Relaxed structures: Fe2CoGe

In Fe2CoGe, every Ge atom was replaced by Si, Ga, Sn or Pb. Each began in the structure of Fe2CoGe, and the atoms and the lattice relaxed within its symmetry.

Fe2CoGe (F-43m), spin-polarized, relaxed in AM05 (VASP):
{"group": "F-43m", "cell": {"a": 5.621}, "sites": [["Co", "4b", 0, 0, 0.5], ["Fe", "4a", 0, 0, 0], ["Fe", "4c", 0.25, 0.25, 0.25], ["Ge", "4d", 0.25, 0.25, 0.75]]}

Fe2CoGe (F-43m), spin-polarized, relaxed in BEEF-vdW (VASP):
{"group": "F-43m", "cell": {"a": 5.727}, "sites": [["Co", "4b", 0, 0, 0.5], ["Fe", "4a", 0, 0, 0], ["Fe", "4c", 0.25, 0.25, 0.25], ["Ge", "4d", 0.25, 0.25, 0.75]]}

Fe2CoGe (F-43m), spin-polarized, relaxed in revTPSS (VASP):
{"group": "F-43m", "cell": {"a": 5.642}, "sites": [["Co", "4b", 0, 0, 0.5], ["Fe", "4a", 0, 0, 0], ["Fe", "4c", 0.25, 0.25, 0.25], ["Ge", "4d", 0.25, 0.25, 0.75]]}

Fe2CoGe (F-43m), spin-polarized, relaxed in HSE06 (our DFT code):
{"group": "F-43m", "cell": {"a": 5.786}, "sites": [["Co", "4b", 0, 0, 0.5], ["Fe", "4a", 0, 0, 0], ["Fe", "4c", 0.25, 0.25, 0.25], ["Ge", "4d", 0.25, 0.25, 0.75]]}

Fe2CoSi (F-43m), spin-polarized, relaxed in AM05 (VASP):
{"group": "F-43m", "cell": {"a": 5.523}, "sites": [["Co", "4b", 0, 0, 0.5], ["Fe", "4a", 0, 0, 0], ["Fe", "4c", 0.25, 0.25, 0.25], ["Si", "4d", 0.25, 0.25, 0.75]]}

Fe2CoSi (F-43m), spin-polarized, relaxed in BEEF-vdW (VASP):
{"group": "F-43m", "cell": {"a": 5.612}, "sites": [["Co", "4b", 0, 0, 0.5], ["Fe", "4a", 0, 0, 0], ["Fe", "4c", 0.25, 0.25, 0.25], ["Si", "4d", 0.25, 0.25, 0.75]]}

Fe2CoSi (F-43m), spin-polarized, relaxed in revTPSS (VASP):
{"group": "F-43m", "cell": {"a": 5.541}, "sites": [["Co", "4b", 0, 0, 0.5], ["Fe", "4a", 0, 0, 0], ["Fe", "4c", 0.25, 0.25, 0.25], ["Si", "4d", 0.25, 0.25, 0.75]]}

Fe2CoGa (F-43m), spin-polarized, relaxed in PBEsol (our DFT code):
{"group": "F-43m", "cell": {"a": 5.636}, "sites": [["Co", "4b", 0, 0, 0.5], ["Fe", "4a", 0, 0, 0], ["Fe", "4c", 0.25, 0.25, 0.25], ["Ga", "4d", 0.25, 0.25, 0.75]]}

Fe2CoGa (F-43m), spin-polarized, relaxed in AM05 (VASP):
{"group": "F-43m", "cell": {"a": 5.63}, "sites": [["Co", "4b", 0, 0, 0.5], ["Fe", "4a", 0, 0, 0], ["Fe", "4c", 0.25, 0.25, 0.25], ["Ga", "4d", 0.25, 0.25, 0.75]]}

Fe2CoGa (F-43m), spin-polarized, relaxed in BEEF-vdW (VASP):
{"group": "F-43m", "cell": {"a": 5.757}, "sites": [["Co", "4b", 0, 0, 0.5], ["Fe", "4a", 0, 0, 0], ["Fe", "4c", 0.25, 0.25, 0.25], ["Ga", "4d", 0.25, 0.25, 0.75]]}

Fe2CoGa (F-43m), spin-polarized, relaxed in revTPSS (VASP):
{"group": "F-43m", "cell": {"a": 5.644}, "sites": [["Co", "4b", 0, 0, 0.5], ["Fe", "4a", 0, 0, 0], ["Fe", "4c", 0.25, 0.25, 0.25], ["Ga", "4d", 0.25, 0.25, 0.75]]}

Fe2CoGa (F-43m), spin-polarized, relaxed in HSE06 (our DFT code):
{"group": "F-43m", "cell": {"a": 5.883}, "sites": [["Co", "4b", 0, 0, 0.5], ["Fe", "4a", 0, 0, 0], ["Fe", "4c", 0.25, 0.25, 0.25], ["Ga", "4d", 0.25, 0.25, 0.75]]}

Fe2CoSn (F-43m), spin-polarized, relaxed in AM05 (VASP):
{"group": "F-43m", "cell": {"a": 5.881}, "sites": [["Co", "4b", 0, 0, 0.5], ["Fe", "4a", 0, 0, 0], ["Fe", "4c", 0.25, 0.25, 0.25], ["Sn", "4d", 0.25, 0.25, 0.75]]}

Fe2CoSn (F-43m), spin-polarized, relaxed in BEEF-vdW (VASP):
{"group": "F-43m", "cell": {"a": 6.007}, "sites": [["Co", "4b", 0, 0, 0.5], ["Fe", "4a", 0, 0, 0], ["Fe", "4c", 0.25, 0.25, 0.25], ["Sn", "4d", 0.25, 0.25, 0.75]]}

Fe2CoSn (F-43m), spin-polarized, relaxed in revTPSS (VASP):
{"group": "F-43m", "cell": {"a": 5.893}, "sites": [["Co", "4b", 0, 0, 0.5], ["Fe", "4a", 0, 0, 0], ["Fe", "4c", 0.25, 0.25, 0.25], ["Sn", "4d", 0.25, 0.25, 0.75]]}

Fe2CoSn (F-43m), spin-polarized, relaxed in HSE06 (our DFT code):
{"group": "F-43m", "cell": {"a": 6.134}, "sites": [["Co", "4b", 0, 0, 0.5], ["Fe", "4a", 0, 0, 0], ["Fe", "4c", 0.25, 0.25, 0.25], ["Sn", "4d", 0.25, 0.25, 0.75]]}

Fe2CoPb (F-43m), spin-polarized, relaxed in PBEsol (our DFT code):
{"group": "F-43m", "cell": {"a": 6.004}, "sites": [["Co", "4b", 0, 0, 0.5], ["Fe", "4a", 0, 0, 0], ["Fe", "4c", 0.25, 0.25, 0.25], ["Pb", "4d", 0.25, 0.25, 0.75]]}

Fe2CoPb (F-43m), spin-polarized, relaxed in AM05 (VASP):
{"group": "F-43m", "cell": {"a": 5.997}, "sites": [["Co", "4b", 0, 0, 0.5], ["Fe", "4a", 0, 0, 0], ["Fe", "4c", 0.25, 0.25, 0.25], ["Pb", "4d", 0.25, 0.25, 0.75]]}

Fe2CoPb (F-43m), spin-polarized, relaxed in BEEF-vdW (VASP):
{"group": "F-43m", "cell": {"a": 6.147}, "sites": [["Co", "4b", 0, 0, 0.5], ["Fe", "4a", 0, 0, 0], ["Fe", "4c", 0.25, 0.25, 0.25], ["Pb", "4d", 0.25, 0.25, 0.75]]}

Fe2CoPb (F-43m), spin-polarized, relaxed in revTPSS (VASP):
{"group": "F-43m", "cell": {"a": 6.003}, "sites": [["Co", "4b", 0, 0, 0.5], ["Fe", "4a", 0, 0, 0], ["Fe", "4c", 0.25, 0.25, 0.25], ["Pb", "4d", 0.25, 0.25, 0.75]]}

Fe2CoPb (F-43m), spin-polarized, relaxed in HSE06 (our DFT code):
{"group": "F-43m", "cell": {"a": 6.288}, "sites": [["Co", "4b", 0, 0, 0.5], ["Fe", "4a", 0, 0, 0], ["Fe", "4c", 0.25, 0.25, 0.25], ["Pb", "4d", 0.25, 0.25, 0.75]]}

Fe2CoSi (F-43m), held on the lattice of Fe2CoGe, spin-polarized, relaxed in r2SCAN (our DFT code):
{"group": "F-43m", "cell": {"a": 5.693}, "sites": [["Co", "4b", 0, 0, 0.5], ["Fe", "4a", 0, 0, 0], ["Fe", "4c", 0.25, 0.25, 0.25], ["Si", "4d", 0.25, 0.25, 0.75]]}

Fe2CoSi (F-43m), held on the lattice of Fe2CoGe, spin-polarized, relaxed in PBEsol (our DFT code):
{"group": "F-43m", "cell": {"a": 5.632}, "sites": [["Co", "4b", 0, 0, 0.5], ["Fe", "4a", 0, 0, 0], ["Fe", "4c", 0.25, 0.25, 0.25], ["Si", "4d", 0.25, 0.25, 0.75]]}

Fe2CoSi (F-43m), held on the lattice of Fe2CoGe, spin-polarized, relaxed in AM05 (VASP):
{"group": "F-43m", "cell": {"a": 5.621}, "sites": [["Co", "4b", 0, 0, 0.5], ["Fe", "4a", 0, 0, 0], ["Fe", "4c", 0.25, 0.25, 0.25], ["Si", "4d", 0.25, 0.25, 0.75]]}

Fe2CoSi (F-43m), held on the lattice of Fe2CoGe, spin-polarized, relaxed in BEEF-vdW (VASP):
{"group": "F-43m", "cell": {"a": 5.727}, "sites": [["Co", "4b", 0, 0, 0.5], ["Fe", "4a", 0, 0, 0], ["Fe", "4c", 0.25, 0.25, 0.25], ["Si", "4d", 0.25, 0.25, 0.75]]}

Fe2CoSi (F-43m), held on the lattice of Fe2CoGe, spin-polarized, relaxed in revTPSS (VASP):
{"group": "F-43m", "cell": {"a": 5.642}, "sites": [["Co", "4b", 0, 0, 0.5], ["Fe", "4a", 0, 0, 0], ["Fe", "4c", 0.25, 0.25, 0.25], ["Si", "4d", 0.25, 0.25, 0.75]]}

Fe2CoSi (F-43m), held on the lattice of Fe2CoGe, spin-polarized, relaxed in HSE06 (our DFT code):
{"group": "F-43m", "cell": {"a": 5.786}, "sites": [["Co", "4b", 0, 0, 0.5], ["Fe", "4a", 0, 0, 0], ["Fe", "4c", 0.25, 0.25, 0.25], ["Si", "4d", 0.25, 0.25, 0.75]]}
